Relaxed point defects in LuRe2BC (Cmcm)

Each is one defect in a periodic cell, named by the atoms that it adds and removes. Nearby atoms may have rearranged, and its site needn't be the most stable one. Unless it was free, the lattice is the bulk crystal's, which may come from another functional.

One interstitial H atom (B4C4HLu4Re8), relaxed in LDA with the lattice free:
21
Lattice="-1.6031 -5.5642 0.0057 -3.2025 -0.0083 7.1336 0 0.0145 -14.2671" pbc="T T T"
Re -1.534 -3.619 -11.153
Lu -3.178 -4.986 -8.918
B -1.576 -2.68 -8.927
Re -3.216 -1.882 -7.587
C -4.733 -5.54 -7.119
C -1.612 -5.484 -7.121
Re -1.492 -3.624 -6.664
B -3.18 -2.812 -5.389
Lu -1.567 -0.515 -5.366
Re -1.617 -3.679 -4.05
C -4.761 -5.518 -3.56
Re -3.11 -1.828 -3.072
Lu -3.177 -4.959 -1.812
B -1.568 -2.848 -1.808
Re -3.129 -1.811 -0.493
H -1.557 -1.019 -0.292
Re -1.66 -3.704 0.5
B -3.175 -2.781 1.845
Lu -1.57 -0.516 1.866
C -4.794 -5.567 3.577
Re -3.235 -1.877 4.048
